Relaxed structures from a DFT study of a Si dangling bond (backed by two Si and one O) near the interface of HfO2/nitrided SiO2 on Si(001)

They can include metastable forms and reference structures, such as a clean host or a free molecule. Learned potentials proposed many of the starting structures, and made any amorphous part.

A reaction's end (H5Hf33N8O122Si124, net moment 1 μB), relaxed in r2SCAN:
292
Lattice="10.8885 0 0 0 10.8885 0 0.129 1.8907 38.3862" pbc="T T T"
O 0.237 6.1 0.008
O 2.242 8.239 0.047
Si 6.525 1.258 0.291
Si 1.677 2.225 0.257
Si 7.018 7.474 0.333
Si 9.154 9.771 0.327
Si 9.961 4.976 0.385
Si 4.718 10.559 0.42
Si 3.849 4.443 0.509
Si 1.223 7.165 0.812
Si 2.821 0.563 1.52
Si 5.546 3.152 1.504
Si 0.067 3.255 1.649
Si 8.236 5.963 1.649
Si 5.484 8.692 1.655
Si 8.125 0.419 1.772
Si 10.766 8.748 1.767
Si 2.729 5.864 1.988
Si 6.86 4.544 2.934
Si 1.415 10.107 2.94
Si 4.128 1.89 2.99
Si 9.559 1.869 2.975
Si 9.472 7.336 3.13
Si 4.144 7.354 3.083
Si 1.331 4.501 3.22
Si 6.806 9.953 3.151
Si 0.065 0.541 4.353
Si 5.431 0.5 4.397
Si 8.2 3.223 4.357
Si 5.53 5.942 4.362
Si 2.731 8.722 4.372
Si 2.786 3.179 4.463
Si 10.862 5.955 4.459
Si 8.16 8.656 4.522
Si 6.827 1.863 5.723
Si 4.146 4.601 5.743
Si 1.389 7.334 5.745
Si 9.586 10.057 5.743
Si 1.397 1.842 5.805
Si 9.516 4.574 5.794
Si 6.824 7.275 5.835
Si 4.081 10.047 5.783
Si 8.197 0.515 7.088
Si 0.026 3.229 7.139
Si 5.484 3.223 7.105
Si 2.768 5.963 7.088
Si 0.023 8.679 7.111
Si 5.446 8.673 7.141
Si 2.738 0.489 7.176
Si 8.19 5.93 7.184
Si 4.114 1.886 8.496
Si 9.527 1.86 8.48
Si 1.41 4.611 8.472
Si 6.808 4.574 8.5
Si 4.101 7.298 8.493
Si 9.59 7.304 8.508
Si 1.36 10.01 8.498
Si 6.846 10.048 8.476
Si 10.888 0.497 9.83
Si 8.188 3.244 9.838
Si 2.702 8.623 9.828
Si 8.195 8.658 9.834
Si 5.487 0.532 9.851
Si 2.758 3.266 9.859
Si 5.45 5.925 9.86
Si 0.092 5.958 9.884
Si 4.066 10.003 11.102
Si 1.346 1.9 11.156
Si 6.811 1.958 11.229
Si 9.587 4.574 11.187
Si 6.852 7.262 11.187
Si 9.572 9.992 11.199
Si 4.082 4.629 11.289
Si 1.467 7.271 11.321
Si 5.364 8.577 12.432
Si 2.712 11.393 12.418
Si 8.207 11.431 12.448
Si 10.92 3.244 12.595
Si 8.27 5.93 12.563
Si 0.063 8.637 12.6
Si 5.452 3.328 12.668
Si 2.829 5.954 12.814
Si 6.704 10.076 13.548
Si 3.978 1.88 13.818
Si 9.538 1.807 13.892
Si 1.436 10.047 13.862
Si 9.634 7.273 13.997
Si 1.359 4.571 14.104
Si 6.877 4.706 14.05
Si 4.303 7.323 14.193
Si 7.823 8.502 14.738
Si 5.193 11.167 14.943
Si 8.367 3.339 15.215
Si 3.023 9 15.234
Si 0.208 11.517 15.206
Si 2.414 2.84 15.301
Si 6.488 6.71 15.359
Si 10.591 5.604 15.495
O 9.505 4.414 15.605
O 4.149 10.121 15.64
O 1.274 1.736 15.793
H 7.981 9.152 16.045
O 5.98 1.011 16.13
O 10.364 10.701 16.42
H 3.103 3.331 16.515
O 7.849 2.738 16.643
O 2.269 8.577 16.622
O 7.268 6.718 16.9
O 10.793 5.877 17.108
Si 7.005 1.498 17.244
O 7.992 11.157 17.583
Si 9.407 10.375 17.673
O 2.291 6.27 17.826
O 4.461 7.815 17.823
O 9.248 8.739 17.818
Si 2.829 7.785 17.933
Si 7.977 7.723 18.02
Si 0.875 5.691 18.399
O 6.059 2.004 18.451
O 6.817 8.752 18.473
O 1.406 4.163 18.788
O 4.212 3.949 18.867
O 10.103 11.013 18.996
Si 5.421 8.228 19.066
Si 5.642 3.298 19.301
O 8.294 6.73 19.312
N 2.4 8.336 19.45
N 6.894 4.339 19.582
Si 2.793 4.218 19.658
O 0.267 6.404 19.735
O 2.72 11.079 19.839
O 5.721 6.887 19.943
O 4.824 9.426 19.957
Si 7.021 5.927 20.073
Si 3.222 9.583 20.227
O 8.394 1.914 20.296
Si 9.586 11.76 20.323
O 2.787 5.522 20.583
O 2.844 2.889 20.681
O 0.083 1.697 20.897
O 5.484 2.692 20.918
O 9.787 4.235 21.095
Hf 1.807 7.289 21.201
Hf 7.741 3.537 21.443
O 9.397 10.606 21.427
Hf 9.748 6.342 21.493
O 10.777 8.271 21.59
Hf 1.935 11.543 21.578
Si 4.084 2.766 21.741
N 7.582 5.701 21.677
Si 10.606 3.039 21.869
N 2.691 9.445 21.862
O 8.336 8.22 21.961
Si 9.588 9.209 22.176
O 0.645 5.896 22.313
O 3.608 1.4 22.492
O 1.076 3.332 22.624
O 9.332 2.508 22.729
O 4.083 3.983 22.807
O 2.993 6.755 22.864
O 5.485 8.172 23.037
Hf 7.123 7.149 23.249
O 7.008 3.409 23.389
Hf 2.155 4.952 23.412
O 1.361 11.315 23.498
O 9.226 6.351 23.657
Hf 3.654 8.541 23.666
O 9.704 9.592 23.753
O 1.454 8.373 24.304
Hf 8.366 2.309 24.541
Hf 3.074 1.278 24.585
O 4.943 2.119 24.625
Hf 5.354 4.134 24.551
O 6.387 5.888 24.761
O 7.106 11.577 24.755
Hf 0.568 9.999 24.943
O 2.053 3.023 25.047
O 1.09 5.65 24.982
O 3.596 10.28 25.029
O 3.613 4.93 25.141
O 7.507 8.3 25.056
O 9.821 11.84 25.072
O 9.915 3.664 25.174
Hf 9.945 5.652 25.34
Hf 8.316 10.102 25.342
O 3.751 7.655 25.505
Hf 0.334 2.297 25.961
Hf 1.951 7.238 26
O 1.5 11.506 26.006
O 9.952 9.491 26.291
O 7.721 2.59 26.437
Hf 5.782 1.421 26.471
Hf 6.923 6.863 26.54
O 5.338 3.602 26.615
O 8.494 5.736 26.633
O 3.66 1.622 26.698
Hf 3.223 3.792 26.842
O 1.437 9.075 26.753
O 10.874 6.703 27.042
Hf 3.07 10.402 27.191
O 5.59 8.197 27.328
O 7.705 10.897 27.27
O 10.231 1.81 27.624
O 1.402 3.245 27.588
O 2.626 5.943 27.635
O 5.102 10.641 27.552
O 5.852 5.772 27.921
O 8.103 8.216 27.998
Hf 10.093 8.496 27.99
Hf 8.294 1.819 28.266
O 6.216 1.959 28.423
Hf 6.576 9.558 28.53
Hf 4.396 7.181 28.614
O 3.093 8.799 28.63
O 1.929 11.238 28.661
O 3.882 3.821 28.839
Hf 5.936 3.922 28.803
Hf 0.902 5.742 28.858
Hf 0.729 1.977 29.192
O 7.926 3.61 29.327
O 10.318 10.034 29.256
O 0.565 7.68 29.353
O 10.705 4.092 29.514
O 5.617 8.321 29.833
Hf 1.533 9.601 29.926
O 9.532 1.711 29.979
O 4.636 6.06 30.325
O 7.375 10.493 30.266
O 2.057 5.676 30.363
O 1.99 2.882 30.597
Hf 3.422 4.381 30.797
O 5.524 3.591 30.887
Hf 9.301 3.704 30.892
O 0.851 11.611 30.932
O 8.813 5.602 31.12
O 3.018 9.794 31.163
Hf 9.728 10.922 31.206
O 0.18 9.278 31.632
Hf 5.476 7.47 31.722
Si 6.703 10.669 31.842
Si 6.044 2.67 32.148
N 5.551 11.959 32.051
O 7.729 2.775 32.301
O 0.148 4.117 32.337
Hf 1.184 2.267 32.392
N 5.719 9.386 32.374
Si 8.472 6.397 32.493
O 9.119 7.903 32.522
N 10.121 1.722 32.599
O 6.895 6.492 32.633
O 0.549 6.68 32.601
Hf 4.004 10.474 32.64
Si 10.718 8.138 32.71
N 8.168 10.981 32.653
O 3.082 3.866 32.813
O 4 6.954 32.893
Si 8.589 12.485 33.286
Si 10.884 5.357 33.367
O 5.573 3.441 33.499
O 2.599 12.048 33.484
O 9.286 5.578 33.655
O 2.944 9.493 34.008
Si 4.139 3.879 34.075
O 0.334 8.671 34.146
Si 3.972 6.802 34.493
O 1.039 2.524 34.846
O 0.713 5.054 34.791
Si 1.827 8.636 34.774
O 8.278 1.892 34.869
O 4.25 5.26 34.869
Si 2.492 1.753 35.01
O 2.48 7.172 35.01
O 3.672 2.813 35.209
O 5.137 7.695 35.219
Si 0.437 3.788 35.762
H 9.352 8.32 35.788
H 8.647 8.131 35.929
O 9.738 3.709 35.977
O 1.592 9.267 36.231
Si 8.677 2.529 36.322
O 2.504 11.673 36.26
O 4.239 9.711 36.631
Si 5.123 8.35 36.695
Si 2.723 10.2 36.877
O 7.386 3.101 37.15
O 1.216 3.717 37.158
O 6.565 8.736 37.311
O 9.551 12.398 37.261
H 4.613 12.095 37.391
O 4.437 7.262 37.654
O 2.909 5.263 38.282
O 8.239 10.488 38.266

A reaction's end (H5Hf33N8O122Si124, net moment 1 μB), relaxed in r2SCAN:
292
Lattice="10.8885 0 0 0 10.8885 0 0.129 1.8907 38.3862" pbc="T T T"
O 0.276 6.113 0.006
O 2.308 8.208 0.038
Si 6.545 1.246 0.257
Si 1.687 2.253 0.256
Si 7.017 7.475 0.341
Si 9.171 9.753 0.317
Si 9.976 5.012 0.361
Si 4.721 10.58 0.434
Si 3.868 4.488 0.454
Si 1.273 7.155 0.812
Si 5.959 3.488 0.948
Si 2.824 0.589 1.522
Si 0.066 3.281 1.639
Si 8.272 6.001 1.671
Si 5.485 8.703 1.657
Si 8.135 0.416 1.76
Si 10.805 8.751 1.754
Si 2.758 5.839 2.011
Si 6.884 4.55 2.903
Si 1.426 10.12 2.943
Si 9.569 1.87 2.96
Si 4.013 1.845 3.11
Si 4.153 7.358 3.086
Si 9.498 7.374 3.131
Si 6.809 9.965 3.146
Si 1.317 4.512 3.229
Si 8.197 3.219 4.338
Si 5.532 5.924 4.345
Si 0.063 0.545 4.353
Si 5.439 0.507 4.409
Si 2.737 8.727 4.372
Si 2.731 3.195 4.518
Si 10.86 5.974 4.466
Si 8.159 8.666 4.521
Si 6.83 1.874 5.727
Si 4.142 4.608 5.749
Si 9.581 10.065 5.746
Si 1.36 1.836 5.842
Si 9.506 4.58 5.784
Si 1.392 7.344 5.751
Si 6.823 7.266 5.821
Si 4.08 10.046 5.791
Si 8.194 0.521 7.092
Si 5.481 3.229 7.107
Si 2.767 5.971 7.095
Si 5.448 8.664 7.139
Si 10.909 8.687 7.113
Si 2.736 0.491 7.183
Si 10.887 3.237 7.155
Si 8.187 5.933 7.181
Si 4.112 1.891 8.499
Si 9.511 1.865 8.495
Si 1.404 4.616 8.473
Si 6.804 4.581 8.502
Si 4.099 7.303 8.501
Si 9.587 7.307 8.507
Si 1.356 10.013 8.505
Si 6.843 10.047 8.474
Si 10.884 0.503 9.835
Si 8.176 3.25 9.848
Si 2.698 8.627 9.834
Si 8.193 8.66 9.834
Si 5.484 0.532 9.851
Si 2.753 3.27 9.859
Si 5.447 5.928 9.865
Si 0.088 5.963 9.887
Si 4.062 10.007 11.105
Si 1.343 1.905 11.159
Si 6.802 1.959 11.234
Si 9.582 4.579 11.189
Si 6.85 7.266 11.189
Si 9.569 9.994 11.201
Si 4.077 4.632 11.291
Si 1.462 7.274 11.324
Si 5.361 8.58 12.434
Si 2.709 11.398 12.421
Si 8.203 11.434 12.449
Si 10.916 3.248 12.597
Si 8.266 5.933 12.567
Si 0.059 8.64 12.604
Si 5.445 3.329 12.672
Si 2.825 5.957 12.817
Si 6.701 10.078 13.55
Si 3.972 1.883 13.823
Si 9.535 1.809 13.893
Si 1.434 10.05 13.864
Si 9.63 7.277 14.001
Si 1.355 4.574 14.106
Si 6.873 4.706 14.052
Si 4.3 7.325 14.194
Si 7.817 8.503 14.74
Si 5.19 11.17 14.944
Si 8.364 3.34 15.217
Si 3.021 9.003 15.236
Si 0.205 11.519 15.207
Si 2.408 2.843 15.305
Si 6.483 6.709 15.36
Si 10.588 5.607 15.496
O 9.501 4.418 15.603
O 4.148 10.123 15.642
O 1.268 1.739 15.796
H 7.969 9.153 16.048
O 5.982 1.016 16.127
O 10.361 10.699 16.418
H 3.098 3.334 16.519
O 7.851 2.738 16.646
O 2.268 8.578 16.623
O 7.267 6.716 16.899
O 10.79 5.876 17.109
Si 7.005 1.497 17.244
O 7.99 11.154 17.581
Si 9.406 10.372 17.672
O 2.289 6.269 17.822
O 4.461 7.812 17.821
O 9.247 8.736 17.814
Si 2.829 7.784 17.932
Si 7.976 7.72 18.02
Si 0.875 5.689 18.398
O 6.058 2 18.451
O 6.816 8.749 18.473
O 1.408 4.161 18.786
O 4.213 3.946 18.864
O 10.102 11.009 18.994
Si 5.42 8.225 19.066
Si 5.642 3.296 19.301
O 8.294 6.727 19.31
N 2.4 8.333 19.45
N 6.895 4.336 19.58
Si 2.794 4.216 19.655
O 0.267 6.401 19.735
O 2.72 11.075 19.838
O 5.721 6.883 19.941
O 4.824 9.422 19.957
Si 7.022 5.924 20.072
Si 3.222 9.579 20.227
O 8.394 1.909 20.294
Si 9.587 11.756 20.322
O 2.789 5.521 20.578
O 2.846 2.887 20.679
O 0.084 1.693 20.894
O 5.485 2.689 20.917
O 9.789 4.231 21.093
Hf 1.808 7.284 21.202
Hf 7.742 3.533 21.442
O 9.4 10.602 21.427
Hf 9.75 6.337 21.495
O 10.779 8.266 21.59
Hf 1.935 11.539 21.577
Si 4.085 2.764 21.739
N 7.583 5.698 21.675
Si 10.607 3.035 21.866
N 2.692 9.44 21.862
O 8.337 8.216 21.96
Si 9.589 9.205 22.176
O 0.647 5.891 22.313
O 3.608 1.397 22.489
O 1.078 3.327 22.622
O 9.334 2.504 22.726
O 4.084 3.98 22.806
O 2.995 6.75 22.864
O 5.486 8.168 23.036
Hf 7.124 7.145 23.249
O 7.01 3.405 23.387
Hf 2.156 4.946 23.413
O 1.361 11.31 23.497
O 9.228 6.346 23.655
Hf 3.654 8.536 23.666
O 9.706 9.587 23.752
O 1.455 8.368 24.303
Hf 8.368 2.304 24.539
Hf 5.357 4.13 24.55
Hf 3.077 1.274 24.583
O 4.946 2.114 24.622
O 6.39 5.884 24.759
O 7.109 11.572 24.751
Hf 0.57 9.994 24.942
O 2.056 3.02 25.043
O 1.091 5.646 24.982
O 3.598 10.276 25.026
O 3.616 4.927 25.14
O 7.51 8.294 25.055
O 9.824 11.835 25.07
O 9.918 3.659 25.17
Hf 9.946 5.647 25.338
Hf 8.317 10.097 25.341
O 3.752 7.651 25.505
Hf 0.337 2.292 25.958
Hf 1.952 7.233 26
O 1.503 11.502 26.003
O 9.954 9.487 26.291
O 7.723 2.585 26.433
Hf 5.784 1.417 26.468
Hf 6.927 6.857 26.54
O 5.341 3.598 26.612
O 8.497 5.728 26.632
O 3.663 1.617 26.695
Hf 3.227 3.788 26.841
O 1.437 9.07 26.752
O 10.875 6.697 27.042
Hf 3.072 10.396 27.188
O 5.591 8.191 27.325
O 7.707 10.892 27.267
O 5.103 10.635 27.547
O 10.235 1.806 27.621
O 1.406 3.241 27.585
O 2.627 5.937 27.635
O 5.857 5.766 27.922
O 8.106 8.21 27.996
Hf 10.096 8.489 27.989
Hf 8.297 1.814 28.262
O 6.218 1.954 28.419
Hf 6.576 9.553 28.526
Hf 4.398 7.175 28.611
O 3.094 8.791 28.625
O 1.929 11.232 28.656
O 3.888 3.818 28.838
Hf 5.942 3.916 28.804
Hf 0.904 5.736 28.86
Hf 0.734 1.975 29.189
O 7.931 3.599 29.329
O 10.32 10.024 29.259
O 0.568 7.674 29.353
O 10.714 4.079 29.517
O 5.617 8.317 29.83
Hf 1.541 9.598 29.925
O 9.537 1.7 29.97
O 4.637 6.058 30.324
O 7.365 10.492 30.258
O 2.059 5.67 30.364
O 2 2.877 30.597
Hf 3.428 4.379 30.796
O 5.528 3.588 30.887
Hf 9.31 3.688 30.897
O 0.859 11.607 30.927
O 8.821 5.588 31.113
O 3.037 9.811 31.143
Hf 9.74 10.914 31.195
O 0.198 9.281 31.644
Hf 5.475 7.47 31.72
Si 6.704 10.667 31.837
N 5.556 11.959 32.057
Si 6.047 2.67 32.151
O 7.731 2.77 32.302
O 0.158 4.12 32.341
Hf 1.194 2.271 32.389
N 5.72 9.385 32.374
Si 8.475 6.393 32.477
O 9.119 7.901 32.498
N 10.124 1.734 32.574
O 6.898 6.487 32.617
O 0.554 6.684 32.598
Hf 4.004 10.473 32.64
N 8.178 10.973 32.637
Si 10.715 8.138 32.714
O 3.087 3.865 32.814
O 4.001 6.949 32.892
Si 8.599 12.476 33.269
Si 10.886 5.363 33.366
O 5.578 3.447 33.499
O 2.599 12.05 33.494
O 9.287 5.585 33.649
O 2.905 9.48 33.965
Si 4.144 3.883 34.077
O 0.299 8.653 34.168
Si 3.964 6.806 34.494
O 1.044 2.545 34.839
O 0.703 5.071 34.797
Si 1.806 8.634 34.769
O 8.311 1.857 34.855
O 4.246 5.265 34.873
Si 2.49 1.766 35.015
O 2.47 7.174 35.004
O 3.68 2.815 35.212
O 5.13 7.7 35.22
Si 0.439 3.801 35.762
O 9.742 3.694 35.98
O 1.607 9.288 36.221
Si 8.704 2.487 36.308
O 2.466 11.707 36.282
O 4.265 9.806 36.533
Si 5.088 8.408 36.672
Si 2.738 10.225 36.859
O 7.395 3.016 37.119
O 1.221 3.745 37.159
O 6.526 8.729 37.337
O 9.59 12.37 37.251
H 9.592 6.396 37.449
H 4.585 12.122 37.41
O 4.235 7.428 37.62
O 2.949 5.259 38.283
H 6.926 6.093 38.3
O 8.244 10.479 38.252

A reaction's end (H5Hf33N8O122Si124, net moment 1 μB), relaxed in r2SCAN:
292
Lattice="10.8885 0 0 0 10.8885 0 0.129 1.8907 38.3862" pbc="T T T"
O 0.241 6.088 0.013
O 2.247 8.227 0.053
Si 6.53 1.246 0.296
Si 1.681 2.213 0.262
Si 7.023 7.461 0.338
Si 9.158 9.758 0.332
Si 9.966 4.963 0.39
Si 4.723 10.546 0.424
Si 3.853 4.431 0.514
Si 1.227 7.153 0.817
Si 2.826 0.551 1.525
Si 5.551 3.14 1.508
Si 0.072 3.243 1.654
Si 8.24 5.951 1.654
Si 5.489 8.679 1.66
Si 8.129 0.407 1.777
Si 10.771 8.736 1.772
Si 2.733 5.851 1.993
Si 6.864 4.532 2.939
Si 1.42 10.094 2.945
Si 4.132 1.877 2.995
Si 9.564 1.856 2.98
Si 4.149 7.342 3.087
Si 9.476 7.324 3.135
Si 1.335 4.489 3.225
Si 6.81 9.94 3.156
Si 0.07 0.528 4.358
Si 5.435 0.487 4.402
Si 8.204 3.211 4.362
Si 5.535 5.93 4.367
Si 2.735 8.71 4.377
Si 2.791 3.167 4.468
Si 10.867 5.942 4.464
Si 8.164 8.644 4.527
Si 6.832 1.85 5.728
Si 4.151 4.588 5.748
Si 1.393 7.322 5.75
Si 9.59 10.045 5.748
Si 1.401 1.83 5.81
Si 9.52 4.562 5.798
Si 6.828 7.263 5.84
Si 4.085 10.035 5.788
Si 8.202 0.502 7.093
Si 0.031 3.216 7.143
Si 5.489 3.211 7.11
Si 2.773 5.951 7.093
Si 0.028 8.667 7.116
Si 5.45 8.66 7.146
Si 2.742 0.477 7.181
Si 8.195 5.918 7.188
Si 9.531 1.848 8.485
Si 4.118 1.874 8.501
Si 1.415 4.599 8.476
Si 6.813 4.562 8.505
Si 4.106 7.286 8.498
Si 9.595 7.292 8.513
Si 1.364 9.998 8.503
Si 6.851 10.036 8.481
Si 10.893 0.485 9.835
Si 8.192 3.232 9.843
Si 2.706 8.611 9.833
Si 8.2 8.646 9.839
Si 5.492 0.52 9.855
Si 2.763 3.254 9.863
Si 0.096 5.946 9.889
Si 5.455 5.912 9.865
Si 4.07 9.991 11.107
Si 1.351 1.888 11.161
Si 6.816 1.946 11.234
Si 9.591 4.562 11.191
Si 6.857 7.25 11.191
Si 9.577 9.979 11.204
Si 4.087 4.617 11.293
Si 1.472 7.259 11.326
Si 5.369 8.565 12.437
Si 2.717 11.381 12.423
Si 8.212 11.419 12.452
Si 10.924 3.232 12.6
Si 8.274 5.917 12.568
Si 0.068 8.624 12.605
Si 5.457 3.316 12.672
Si 2.833 5.942 12.819
Si 6.709 10.064 13.553
Si 3.982 1.868 13.823
Si 9.543 1.795 13.897
Si 1.44 10.035 13.867
Si 9.639 7.261 14.002
Si 1.363 4.559 14.109
Si 6.881 4.694 14.055
Si 4.308 7.311 14.198
Si 7.828 8.49 14.742
Si 5.197 11.155 14.948
Si 8.371 3.327 15.22
Si 3.027 8.988 15.239
Si 0.212 11.505 15.211
Si 2.418 2.828 15.306
Si 6.492 6.698 15.364
Si 10.596 5.593 15.5
O 9.51 4.402 15.61
O 4.154 10.109 15.645
O 1.278 1.724 15.797
H 7.985 9.14 16.05
O 5.985 1 16.134
O 10.368 10.689 16.425
H 3.108 3.319 16.52
O 7.853 2.727 16.648
O 2.273 8.566 16.627
O 7.272 6.706 16.905
O 10.797 5.866 17.112
Si 7.009 1.487 17.249
O 7.996 11.145 17.588
Si 9.411 10.364 17.678
O 2.295 6.259 17.831
O 4.465 7.803 17.828
O 9.252 8.728 17.823
Si 2.833 7.774 17.938
Si 7.981 7.712 18.025
Si 0.879 5.68 18.404
O 6.063 1.992 18.455
O 6.821 8.74 18.478
O 1.41 4.152 18.793
O 4.216 3.937 18.872
O 10.107 11.002 19.001
Si 5.425 8.217 19.071
Si 5.646 3.286 19.306
O 8.298 6.718 19.317
N 2.404 8.325 19.455
N 6.898 4.327 19.587
Si 2.796 4.207 19.663
O 0.27 6.393 19.739
O 2.724 11.068 19.844
O 5.724 6.876 19.948
O 4.828 9.415 19.962
Si 7.025 5.916 20.078
Si 3.226 9.572 20.232
O 8.398 1.902 20.301
Si 9.59 11.748 20.328
O 2.791 5.511 20.587
O 2.848 2.878 20.686
O 0.087 1.685 20.902
O 5.488 2.68 20.923
O 9.791 4.223 21.1
Hf 1.811 7.277 21.206
Hf 7.744 3.526 21.448
O 9.401 10.595 21.433
Hf 9.752 6.33 21.498
O 10.781 8.259 21.595
Hf 1.939 11.531 21.583
Si 4.088 2.755 21.746
N 7.586 5.69 21.681
Si 10.609 3.028 21.873
N 2.695 9.433 21.867
O 8.34 8.209 21.966
Si 9.591 9.198 22.181
O 0.649 5.885 22.318
O 3.611 1.389 22.497
O 1.08 3.32 22.629
O 9.336 2.496 22.734
O 4.087 3.972 22.812
O 2.997 6.744 22.869
O 5.489 8.161 23.042
Hf 7.127 7.137 23.254
O 7.012 3.397 23.394
Hf 2.159 4.941 23.417
O 1.365 11.303 23.503
O 9.23 6.34 23.661
Hf 3.658 8.53 23.672
O 9.707 9.581 23.758
O 1.458 8.362 24.309
Hf 8.37 2.298 24.546
Hf 3.078 1.266 24.59
O 4.947 2.108 24.63
Hf 5.358 4.122 24.556
O 6.391 5.877 24.766
O 7.11 11.566 24.76
Hf 0.572 9.988 24.948
O 1.094 5.639 24.987
O 3.6 10.269 25.034
O 2.057 3.012 25.051
O 3.617 4.919 25.146
O 7.511 8.288 25.061
O 9.825 11.828 25.077
O 9.919 3.653 25.178
Hf 9.948 5.641 25.345
Hf 8.319 10.091 25.347
O 3.755 7.644 25.51
Hf 0.338 2.286 25.966
Hf 1.955 7.226 26.005
O 1.504 11.495 26.011
O 9.956 9.479 26.296
O 7.724 2.579 26.441
Hf 5.786 1.41 26.476
Hf 6.927 6.852 26.544
O 5.342 3.591 26.62
O 8.498 5.725 26.638
O 3.664 1.61 26.703
Hf 3.226 3.781 26.847
O 1.44 9.063 26.759
O 10.878 6.691 27.047
Hf 3.074 10.39 27.196
O 5.594 8.186 27.334
O 7.709 10.886 27.275
O 10.235 1.799 27.629
O 1.406 3.234 27.593
O 2.63 5.931 27.64
O 5.105 10.629 27.557
O 5.856 5.76 27.926
O 8.107 8.205 28.003
Hf 10.097 8.484 27.995
Hf 8.298 1.809 28.27
O 6.22 1.948 28.428
Hf 6.58 9.546 28.535
Hf 4.4 7.169 28.619
O 3.096 8.787 28.635
O 1.933 11.226 28.666
O 3.886 3.81 28.844
Hf 5.94 3.91 28.809
Hf 0.906 5.73 28.863
Hf 0.733 1.966 29.197
O 7.93 3.598 29.332
O 10.322 10.022 29.261
O 0.569 7.668 29.358
O 10.709 4.079 29.52
O 5.621 8.309 29.838
Hf 1.537 9.589 29.93
O 9.536 1.698 29.982
O 4.64 6.048 30.33
O 7.379 10.481 30.272
O 2.061 5.664 30.368
O 1.995 2.87 30.602
Hf 3.425 4.369 30.801
O 5.527 3.579 30.892
Hf 9.305 3.691 30.898
O 0.854 11.599 30.937
O 8.817 5.589 31.125
O 3.021 9.783 31.168
Hf 9.732 10.91 31.21
O 0.184 9.267 31.637
Hf 5.481 7.458 31.727
Si 6.707 10.657 31.848
N 5.555 11.947 32.056
Si 6.047 2.658 32.153
O 7.731 2.763 32.306
O 0.154 4.106 32.342
Hf 1.189 2.256 32.396
N 5.723 9.374 32.379
Si 8.476 6.385 32.498
O 9.123 7.891 32.526
N 10.123 1.714 32.602
O 6.899 6.479 32.638
O 0.554 6.669 32.607
Hf 4.008 10.462 32.645
Si 10.721 8.127 32.716
N 8.172 10.97 32.658
O 3.085 3.854 32.818
O 4.004 6.942 32.897
Si 8.593 12.474 33.291
Si 10.889 5.345 33.373
O 5.576 3.428 33.504
O 2.602 12.036 33.489
O 9.29 5.566 33.66
O 2.948 9.482 34.013
Si 4.142 3.867 34.08
O 0.336 8.661 34.152
Si 3.975 6.79 34.498
O 0.717 5.042 34.796
Si 1.83 8.624 34.779
O 8.283 1.881 34.873
O 1.042 2.512 34.851
O 4.253 5.249 34.873
Si 2.495 1.741 35.015
O 2.484 7.161 35.015
O 3.675 2.802 35.215
O 5.141 7.683 35.224
Si 0.441 3.776 35.767
H 9.34 8.267 35.776
H 8.643 8.054 35.919
O 9.742 3.698 35.983
O 1.596 9.255 36.237
Si 8.681 2.517 36.327
O 2.508 11.661 36.265
O 4.244 9.699 36.636
Si 5.127 8.338 36.7
Si 2.727 10.188 36.882
O 7.39 3.089 37.154
O 1.221 3.704 37.163
O 6.569 8.724 37.316
O 9.555 12.386 37.265
H 4.617 12.083 37.395
O 4.441 7.251 37.659
O 2.913 5.25 38.286
O 8.245 10.475 38.27
